Relaxed structures from a DFT study of a Si dangling bond (backed by three O) near the interface of SiO2 on Si0.75Ge0.25(110) strained to Si

They can include metastable forms and reference structures, such as a clean host or a free molecule. Learned potentials proposed many of the starting structures, and made any amorphous part.

A reaction's end (Ge24H8NO73Si128, net moment 1 μB), relaxed in r2SCAN:
234
Lattice="10.8886 0 0 0 11.5491 0 -0.1192 0.8476 31.2664" pbc="T T T"
Si 1.509 0.348 0.634
Si 1.515 4.123 0.555
Si 7.98 6.127 0.634
Si 1.482 7.922 0.647
Si 7.953 2.193 0.67
Si 2.876 6.056 0.689
Si 2.741 9.907 0.707
Si 2.911 2.232 0.781
Si 6.706 4.172 0.841
Si 6.707 8.07 0.842
Si 8.081 9.962 0.795
Si 6.647 0.247 0.856
Si 0.015 0.325 2.513
Si 9.512 2.227 2.479
Si 0.027 4.148 2.462
Si 9.506 6.054 2.467
Ge 0.03 7.977 2.566
Si 9.548 9.947 2.612
Si 4.037 6.072 2.721
Si 3.996 9.931 2.698
Si 5.356 0.273 2.781
Si 4.059 2.21 2.792
Ge 5.417 4.152 2.811
Ge 5.399 8.022 2.796
Si 1.247 0.292 4.547
Si 8.168 2.215 4.476
Si 1.293 4.182 4.493
Si 8.209 6.067 4.495
Si 6.792 0.31 4.616
Ge 2.622 2.222 4.646
Si 2.674 6.069 4.608
Si 1.306 7.967 4.609
Ge 2.651 9.924 4.638
Ge 8.193 9.925 4.596
Si 6.866 4.152 4.661
Si 6.832 7.968 4.67
Si 10.857 0.264 6.51
Ge 9.472 2.188 6.486
Ge -0.016 4.169 6.495
Si 4.087 6.062 6.506
Si 9.502 6.107 6.466
Si -0.021 7.999 6.548
Si 5.463 0.275 6.558
Ge 4.082 2.226 6.591
Si 5.475 4.163 6.555
Si 5.44 7.99 6.568
Si 4.087 9.916 6.563
Si 9.517 9.908 6.576
Ge 8.127 6.077 8.423
Ge 1.349 0.282 8.47
Si 6.794 0.28 8.488
Si 2.706 2.235 8.53
Si 8.128 2.205 8.469
Si 1.339 4.122 8.478
Si 6.778 4.117 8.492
Ge 2.72 6.065 8.472
Si 1.341 8.011 8.475
Si 6.753 8.021 8.522
Si 2.742 9.889 8.499
Si 8.149 9.913 8.493
Si -0.032 0.282 10.434
Si 9.491 2.199 10.392
Si -0.01 4.098 10.405
Si 4.079 6.097 10.428
Ge 9.546 6.073 10.398
Si 0.019 8.03 10.429
Si 9.516 9.911 10.409
Ge 5.407 11.826 10.442
Si 4.015 2.213 10.464
Ge 5.419 4.136 10.456
Si 5.432 7.998 10.474
Si 4.038 9.874 10.468
Si 8.134 2.2 12.319
Si 1.319 4.11 12.347
Ge 2.677 6.073 12.348
Si 2.68 2.196 12.392
Si 6.784 4.103 12.409
Ge 8.137 6.061 12.385
Si 1.308 8.028 12.405
Si 6.747 8 12.43
Si 2.708 9.908 12.415
Ge 8.164 9.907 12.381
Si 1.345 11.814 12.355
Si 6.777 11.842 12.398
Si 4.057 2.176 14.301
Ge 9.52 2.221 14.25
Si 5.425 4.078 14.326
Si 0.007 4.157 14.291
Ge 4.1 6.072 14.325
Si 9.529 6.068 14.311
Ge 0.017 11.786 14.343
Si 5.419 11.83 14.319
Si -0.028 7.986 14.353
Si 5.426 8.038 14.386
Si 4.031 9.924 14.386
Si 9.486 9.871 14.37
Si 1.456 4.1 16.146
Ge 8.074 6.056 16.202
Si 2.778 2.17 16.259
Ge 8.198 2.195 16.266
Si 6.736 4.093 16.263
Si 2.726 6.037 16.256
Si 8.078 9.911 16.256
Si 1.355 11.85 16.329
Si 6.753 11.829 16.252
Ge 1.306 7.974 16.362
Si 6.691 8.022 16.379
Si 2.713 9.924 16.376
Si 0.182 4.192 18.058
Si 9.512 5.937 18.06
Si 4.11 2.179 18.213
Si 9.663 2.322 18.173
Si 5.436 4.109 18.232
Si 4.03 5.993 18.194
Si 10.662 7.97 18.249
Si 9.412 9.968 18.163
Si 5.453 11.797 18.212
Si -0.034 11.809 18.251
Si 5.292 7.943 18.356
Si 4.005 9.972 18.381
H 3.185 2.168 19.387
O 8.625 2.745 19.386
O 8.61 5.496 19.377
O 1.041 4.336 19.475
O 3.088 6.004 19.544
O 6.44 11.737 19.531
O 6.383 4.108 19.59
O 8.535 10.111 19.557
O 0.854 11.576 19.619
O 6.116 7.66 19.777
O 3.128 10.269 19.76
Si 7.96 4.119 19.94
Si 1.907 5.339 20.414
Si 0.274 7.918 20.531
Si 7.431 10.863 20.461
Si 1.769 10.643 20.578
O 1.004 6.539 21.011
O 1.078 9.246 21.002
H 9.84 7.956 21.182
Si 6.124 8.178 21.306
O 6.653 9.706 21.284
O 8.244 4.101 21.505
O 8.089 11.899 21.511
O 2.518 4.499 21.637
O 1.955 11.464 21.945
O 4.64 8.199 21.973
O 7.001 7.196 22.273
O 3.102 2.095 22.595
O 4.965 3.965 22.559
Si 3.365 3.685 22.715
Si 7.709 0.807 23.019
O 6.608 1.985 23.038
Si 8.722 4.577 22.953
O 9.193 6.133 23.008
Si 2.084 0.972 23.158
O 9.963 3.694 23.455
Si 8.113 7.256 23.471
Si 6.085 3.4 23.598
Si 4.458 8.319 23.58
O 8.44 8.844 23.639
O 0.716 1.685 23.653
O 7.02 11.108 23.738
O 9.047 1.243 23.785
O 7.369 4.357 23.843
O 3.223 9.272 23.951
Si 10.211 2.272 24.191
O 2.928 4.084 24.233
O 4.112 6.851 24.19
O 5.837 8.883 24.226
Si 7.245 9.676 24.401
O 2.682 11.754 24.455
H 0.378 9.178 24.839
O 0.801 10.039 24.832
O 5.311 3.26 25.031
O 7.835 6.841 25.037
Si 2.4 10.238 24.96
Si 3.868 3.82 25.532
H 5.918 1.115 25.701
Si 3.605 6.697 25.725
O 10.123 2.54 25.798
O 2.004 6.972 25.828
O 7.601 9.869 25.959
O 10.3 7.193 26.113
N 6.646 0.868 26.348
O 9.107 4.913 26.341
O 4 5.239 26.296
Si 8.824 6.506 26.278
H 4.156 12.151 26.337
O 3.192 2.744 26.503
O 2.898 9.988 26.488
O 4.382 7.809 26.579
H 7.017 1.67 26.83
Si 0.816 7.066 26.919
Si 9.502 3.474 26.963
Si 6.787 10.871 26.969
O 5.372 10.163 27.224
Si 4.091 9.234 27.284
O 8.152 7.078 27.628
O 8.165 2.867 27.672
O 1.399 1.343 27.818
O 0.889 5.796 27.89
O 1.032 8.34 27.875
Si 2.663 2.329 27.959
O 10.518 3.611 28.215
O 7.523 10.925 28.406
O 9.894 12.067 28.559
O 2.202 3.675 28.744
O 9.713 9.46 28.705
O 3.786 1.559 28.834
Si 0.818 4.505 28.835
O 3.832 8.857 28.844
Si 7.503 3.421 29.048
O 7.455 5.015 28.977
Si 7.459 6.615 29.004
Si 0.563 12.155 28.98
O 5.975 2.921 29.115
O 5.939 7.173 29.089
Si 0.387 9.212 29.054
O 1.14 10.646 29.138
Si 8.958 10.844 29.081
Si 4.834 2.122 29.924
Si 4.77 8 29.855
O 8.359 2.95 30.349
O 8.341 7.073 30.298
O 0.676 1.361 30.41
O 0.559 4.91 30.38
O 0.508 8.533 30.515
O 3.809 6.98 30.673
O 8.865 10.927 30.689
O 5.546 0.951 30.78
H 3.572 10.784 30.838
O 4.018 3.09 30.931
O 5.509 9.03 30.859
H 5.612 5.05 30.991

A reaction's end (Ge24H8NO73Si128, net moment 1 μB), relaxed in HSE06:
234
Lattice="10.8886 0 0 0 11.5491 0 -0.1192 0.8476 31.2664" pbc="T T T"
Si 1.491 4.076 0.575
Si 7.948 6.066 0.648
Si 1.498 0.307 0.661
Si 7.928 2.155 0.682
Si 2.841 6.013 0.722
Si 1.459 7.886 0.664
Si 2.724 9.865 0.741
Si 2.89 2.194 0.806
Si 8.048 9.921 0.836
Si 6.619 0.211 0.875
Si 6.67 4.122 0.865
Si 6.687 8.019 0.856
Si 10.877 0.286 2.521
Si 9.485 2.185 2.485
Si -0.004 4.104 2.467
Si 9.477 6.009 2.474
Ge -0.001 7.935 2.575
Si 9.523 9.909 2.635
Si 4.007 6.033 2.744
Si 3.977 9.892 2.723
Si 5.336 0.233 2.802
Si 4.042 2.167 2.805
Ge 5.389 4.112 2.837
Ge 5.376 7.979 2.812
Si 1.221 0.254 4.548
Si 8.148 2.177 4.481
Si 1.269 4.15 4.494
Si 8.189 6.032 4.506
Si 6.776 0.277 4.629
Si 2.648 6.032 4.629
Si 1.282 7.925 4.617
Ge 8.171 9.889 4.619
Ge 2.593 2.185 4.653
Si 6.855 4.117 4.677
Si 6.813 7.928 4.684
Ge 2.626 9.886 4.658
Si 10.841 0.232 6.516
Ge 9.461 2.163 6.492
Ge 10.86 4.145 6.503
Si 4.077 6.037 6.511
Si 9.486 6.081 6.467
Si 5.45 0.247 6.57
Ge 4.073 2.205 6.595
Si 5.466 4.141 6.565
Si 5.424 7.963 6.58
Si 10.852 7.968 6.554
Si 4.078 9.892 6.575
Si 9.507 9.879 6.591
Ge 8.113 6.06 8.423
Ge 1.343 0.268 8.471
Si 6.789 0.263 8.491
Si 2.697 2.222 8.535
Si 8.117 2.188 8.477
Si 1.332 4.105 8.477
Si 6.77 4.099 8.492
Ge 2.711 6.049 8.476
Si 1.335 8 8.472
Si 6.744 8.012 8.524
Si 2.734 9.873 8.506
Si 8.141 9.897 8.504
Si 9.493 2.192 10.387
Si -0.011 4.085 10.403
Si 4.081 6.095 10.429
Ge 9.554 6.07 10.391
Si 0.021 8.029 10.427
Si 9.521 9.908 10.405
Si -0.032 11.827 10.436
Ge 5.405 11.818 10.444
Si 4.011 2.205 10.46
Ge 5.413 4.127 10.455
Si 5.429 7.993 10.476
Si 4.037 9.865 10.463
Si 8.138 2.201 12.311
Si 1.323 4.112 12.338
Ge 2.678 6.076 12.348
Si 1.353 11.814 12.346
Si 2.681 2.196 12.387
Si 6.789 4.105 12.401
Ge 8.14 6.064 12.375
Si 1.31 8.033 12.393
Si 6.746 8.003 12.423
Si 2.712 9.906 12.409
Ge 8.165 9.908 12.375
Si 6.782 11.849 12.394
Ge 9.535 2.231 14.239
Si 4.067 2.187 14.29
Si 5.433 4.086 14.314
Si 0.018 4.17 14.282
Ge 4.115 6.083 14.317
Si 9.543 6.079 14.29
Si -0.023 7.997 14.335
Ge 0.026 11.791 14.337
Si 5.425 11.841 14.314
Si 5.432 8.055 14.382
Si 4.04 9.939 14.377
Si 9.493 9.879 14.362
Si 1.473 4.115 16.129
Si 2.79 2.184 16.245
Si 6.755 4.106 16.238
Ge 8.085 6.076 16.178
Si 8.084 9.925 16.244
Si 6.759 11.84 16.245
Ge 8.209 2.206 16.256
Si 2.742 6.05 16.254
Ge 1.32 7.99 16.34
Si 1.365 11.866 16.323
Si 6.697 8.041 16.376
Si 2.719 9.943 16.36
Si 0.198 4.211 18.035
Si 9.528 5.955 18.028
Si 9.42 9.988 18.144
Si 4.127 2.2 18.189
Si 9.682 2.343 18.153
Si 5.464 4.12 18.2
Si 4.051 5.996 18.188
Si 10.673 7.992 18.221
Si -0.024 11.831 18.241
Si 5.449 11.807 18.196
Si 5.286 7.966 18.344
Si 3.993 9.99 18.366
H 3.215 2.199 19.373
O 8.668 2.764 19.392
O 8.631 5.516 19.352
O 1.044 4.361 19.465
O 8.532 10.117 19.544
O 6.42 11.734 19.538
O 6.411 4.114 19.564
O 3.143 5.965 19.566
O 0.845 11.607 19.631
O 6.095 7.711 19.792
O 3.115 10.283 19.758
Si 7.986 4.14 19.902
Si 1.917 5.351 20.396
Si 7.429 10.865 20.432
Si 0.284 7.934 20.493
Si 1.758 10.658 20.564
O 1.041 6.574 20.983
O 1.054 9.273 21.008
H 9.858 7.946 21.168
Si 6.115 8.219 21.309
O 6.677 9.735 21.323
O 8.26 4.145 21.479
O 8.096 11.895 21.499
O 2.472 4.512 21.66
O 4.642 8.258 22.002
O 1.927 11.453 21.967
O 6.977 7.247 22.307
O 4.934 3.987 22.545
O 3.089 2.099 22.576
Si 3.337 3.69 22.701
Si 8.72 4.624 22.919
Si 7.715 0.856 22.965
O 6.613 2.027 23.006
O 9.179 6.181 23.017
Si 2.075 0.983 23.148
O 9.953 3.735 23.447
Si 8.097 7.293 23.485
Si 6.08 3.445 23.551
Si 4.447 8.357 23.598
O 0.704 1.695 23.653
O 8.415 8.895 23.661
O 9.031 1.288 23.772
O 7.357 4.401 23.799
O 7.015 11.219 23.806
O 3.218 9.308 23.982
Si 10.207 2.314 24.169
O 2.931 4.046 24.241
O 4.113 6.887 24.203
H 0.426 9.582 24.193
O 5.81 8.964 24.268
Si 7.22 9.738 24.377
O 2.682 11.785 24.463
O 5.343 3.256 25.003
O 7.809 6.878 25.044
O 0.83 9.925 24.991
Si 2.407 10.274 24.99
H 6.227 0.942 25.533
Si 3.892 3.795 25.519
Si 3.57 6.679 25.718
O 10.088 2.553 25.778
O 1.97 6.907 25.818
O 7.593 9.992 25.945
O 10.252 7.133 26.136
O 9 4.884 26.342
O 4.005 5.221 26.268
Si 8.771 6.487 26.293
N 6.371 0.881 26.54
O 3.307 2.658 26.493
O 2.931 10.081 26.518
O 4.305 7.814 26.585
H 7.091 1.575 26.815
Si 0.782 7.049 26.905
H 5.503 1.196 26.979
Si 9.461 3.468 26.957
Si 6.763 10.731 27.088
Si 4.016 9.204 27.335
O 5.338 10.123 27.311
O 8.131 2.785 27.644
O 8.081 7.058 27.632
O 1.399 1.32 27.797
O 1.017 8.335 27.839
Si 2.664 2.304 27.93
O 0.86 5.801 27.905
O 10.477 3.621 28.196
O 7.542 10.936 28.445
O 2.185 3.669 28.642
O 9.902 12.045 28.587
O 9.71 9.446 28.723
O 3.797 1.519 28.787
Si 0.801 4.493 28.821
O 7.389 4.953 28.894
O 3.787 8.814 28.879
Si 7.467 3.37 29.039
Si 7.395 6.553 29.005
Si 0.393 9.185 29.048
Si 0.584 12.13 28.982
O 5.952 2.824 29.067
O 5.877 7.115 29.077
O 1.145 10.619 29.102
Si 8.99 10.827 29.144
Si 4.801 2.084 29.937
Si 4.735 7.943 29.888
O 8.315 2.929 30.338
O 8.281 6.98 30.292
O 0.72 1.327 30.401
O 0.575 4.845 30.371
O 0.525 8.509 30.496
O 3.777 6.934 30.698
O 8.847 10.903 30.727
O 5.514 0.923 30.788
O 5.507 8.977 30.848
O 3.952 3.055 30.89
H 3.546 10.742 30.863
H 5.598 4.991 30.992

A reaction's end (Ge24H8NO73Si128, net moment 1 μB), relaxed in HSE06:
234
Lattice="10.8886 0 0 0 11.5491 0 -0.1192 0.8476 31.2664" pbc="T T T"
Si 1.501 4.084 0.571
Si 7.961 6.099 0.643
Si 1.473 7.9 0.641
Si 1.519 0.325 0.672
Si 7.942 2.169 0.68
Si 2.85 6.024 0.711
Si 2.737 9.879 0.733
Si 2.91 2.212 0.816
Si 8.054 9.941 0.805
Si 6.626 0.231 0.868
Si 6.695 4.145 0.856
Si 6.688 8.041 0.851
Si 0 0.302 2.526
Si 9.498 2.203 2.49
Si 0.008 4.124 2.47
Si 9.49 6.031 2.471
Ge 0.013 7.956 2.559
Si 9.53 9.927 2.616
Si 4.02 6.05 2.738
Si 3.987 9.909 2.72
Si 5.347 0.249 2.799
Si 4.062 2.19 2.816
Ge 5.411 4.136 2.83
Ge 5.386 7.997 2.811
Si 8.156 2.195 4.483
Si 1.279 4.165 4.496
Si 8.203 6.049 4.5
Si 1.232 0.271 4.556
Si 6.785 0.289 4.627
Si 2.66 6.05 4.62
Si 1.293 7.946 4.608
Ge 8.184 9.904 4.605
Ge 2.607 2.203 4.656
Si 6.863 4.136 4.675
Si 6.824 7.946 4.681
Ge 2.638 9.905 4.654
Si 10.846 0.245 6.518
Ge 9.463 2.17 6.491
Ge -0.025 4.152 6.499
Si 4.078 6.045 6.511
Si 9.496 6.093 6.467
Si 10.86 7.983 6.549
Si 5.455 0.257 6.564
Ge 4.075 2.21 6.597
Si 5.467 4.148 6.561
Si 5.431 7.972 6.575
Si 4.081 9.899 6.572
Si 9.51 9.89 6.582
Ge 8.119 6.064 8.42
Ge 1.344 0.267 8.474
Si 6.788 0.265 8.49
Si 2.699 2.222 8.534
Si 8.119 2.19 8.472
Si 1.332 4.107 8.481
Si 6.77 4.103 8.494
Ge 2.713 6.052 8.476
Si 1.335 7.999 8.473
Si 6.744 8.009 8.526
Si 2.737 9.873 8.504
Si 8.141 9.899 8.495
Si 9.485 2.187 10.39
Si -0.016 4.083 10.404
Si 4.074 6.088 10.429
Ge 9.543 6.063 10.392
Si 0.015 8.022 10.424
Si 9.51 9.9 10.407
Si -0.04 11.819 10.435
Ge 5.4 11.814 10.442
Si 4.007 2.202 10.465
Ge 5.412 4.125 10.457
Si 5.426 7.988 10.478
Si 4.032 9.86 10.47
Si 8.13 2.191 12.314
Si 1.315 4.1 12.342
Ge 2.671 6.066 12.347
Si 2.672 2.186 12.388
Si 6.781 4.092 12.406
Ge 8.133 6.053 12.377
Si 1.303 8.023 12.398
Si 6.741 7.993 12.431
Si 2.703 9.899 12.413
Ge 8.159 9.898 12.378
Si 1.341 11.803 12.351
Si 6.774 11.834 12.395
Ge 9.52 2.216 14.242
Si 4.053 2.169 14.289
Si 5.419 4.069 14.316
Si 0.007 4.153 14.284
Ge 4.099 6.067 14.322
Si 9.531 6.065 14.296
Si -0.029 7.981 14.344
Ge 0.015 11.777 14.34
Si 5.414 11.824 14.31
Si 5.423 8.037 14.387
Si 4.028 9.92 14.381
Si 9.483 9.862 14.366
Si 1.461 4.097 16.132
Si 2.779 2.166 16.245
Si 6.737 4.088 16.243
Ge 8.068 6.057 16.176
Si 8.074 9.908 16.247
Si 6.751 11.823 16.238
Ge 8.195 2.19 16.256
Si 2.726 6.034 16.254
Si 1.358 11.848 16.323
Ge 1.304 7.972 16.353
Si 6.684 8.022 16.382
Si 2.711 9.923 16.369
Si 0.184 4.194 18.039
Si 9.513 5.937 18.026
Si 9.413 9.974 18.15
Si 4.117 2.179 18.191
Si 9.668 2.325 18.158
Si 5.445 4.105 18.21
Si 4.034 5.983 18.19
Si 10.653 7.971 18.233
Si -0.029 11.814 18.244
Si 5.453 11.795 18.196
Si 5.279 7.944 18.362
Si 3.998 9.978 18.375
O 8.601 5.498 19.33
H 3.195 2.173 19.364
O 8.645 2.753 19.377
O 1.036 4.338 19.456
O 3.105 5.966 19.544
O 8.536 10.12 19.54
O 6.441 11.737 19.51
O 6.394 4.095 19.562
O 0.854 11.592 19.615
O 6.088 7.671 19.79
O 3.126 10.294 19.75
Si 7.969 4.126 19.911
Si 1.901 5.332 20.401
Si 7.432 10.869 20.44
Si 0.272 7.919 20.513
Si 1.764 10.65 20.568
O 1.01 6.545 20.977
O 1.079 9.248 20.961
H 9.846 7.954 21.176
Si 6.125 8.195 21.314
O 6.653 9.72 21.265
O 8.264 4.14 21.472
O 8.09 11.901 21.493
O 2.478 4.497 21.644
O 4.658 8.217 22.009
O 1.927 11.446 21.956
O 7.019 7.232 22.278
O 4.926 3.95 22.533
O 3.049 2.09 22.567
Si 3.331 3.673 22.705
Si 8.707 4.601 22.93
Si 7.686 0.813 22.989
O 6.598 1.998 22.981
O 9.182 6.151 23.021
Si 2.054 0.964 23.156
O 9.936 3.698 23.436
Si 8.114 7.283 23.489
Si 6.066 3.402 23.555
Si 4.475 8.328 23.613
O 0.673 1.654 23.658
O 8.432 8.87 23.672
O 6.993 11.124 23.717
O 9.007 1.252 23.788
O 7.34 4.37 23.789
O 3.277 9.32 23.978
Si 10.177 2.283 24.177
O 2.915 4.044 24.234
O 4.089 6.864 24.205
O 5.851 8.88 24.275
Si 7.238 9.71 24.415
O 2.673 11.783 24.467
O 0.917 9.801 24.867
O 5.316 3.251 24.993
O 7.812 6.847 25.04
Si 2.458 10.26 24.995
H 0.23 10.226 25.385
Si 3.876 3.784 25.517
Si 3.558 6.66 25.725
O 10.087 2.547 25.783
O 1.958 6.878 25.831
H 5.522 1.031 25.89
O 7.607 9.979 25.959
H 9.919 11.331 26.088
O 10.25 7.149 26.153
O 9.02 4.888 26.338
O 3.993 5.203 26.275
Si 8.776 6.486 26.291
N 6.304 0.845 26.489
O 3.258 2.665 26.485
O 3.005 10.091 26.518
O 4.291 7.778 26.602
H 6.832 1.668 26.72
Si 0.781 7.074 26.913
Si 9.466 3.47 26.961
Si 6.733 10.875 27.021
Si 4.083 9.196 27.332
O 5.444 9.998 27.347
O 8.088 7.056 27.635
O 8.154 2.822 27.68
O 1.402 1.347 27.827
O 1.019 8.393 27.81
Si 2.671 2.331 27.94
O 0.852 5.871 27.975
O 10.51 3.642 28.18
O 7.563 10.999 28.395
O 9.922 12.083 28.615
O 2.201 3.708 28.653
O 9.726 9.484 28.713
O 3.769 1.565 28.844
Si 0.811 4.519 28.822
O 3.786 8.801 28.881
O 7.457 4.979 28.982
Si 7.423 6.576 29.016
Si 0.402 9.219 29.037
Si 0.595 12.158 29.01
O 5.962 2.912 29.144
Si 7.493 3.387 29.056
O 5.899 7.112 29.114
O 1.161 10.647 29.141
Si 8.97 10.862 29.104
Si 4.814 2.118 29.939
Si 4.743 7.951 29.88
O 8.306 7.043 30.306
O 0.724 1.355 30.436
O 8.344 2.924 30.362
O 0.573 4.837 30.389
O 0.539 8.52 30.484
O 3.793 6.936 30.71
O 8.841 10.908 30.706
O 5.515 0.948 30.803
O 3.986 3.081 30.939
O 5.491 8.984 30.871
H 3.573 10.766 30.869
H 5.6 5.018 31.009
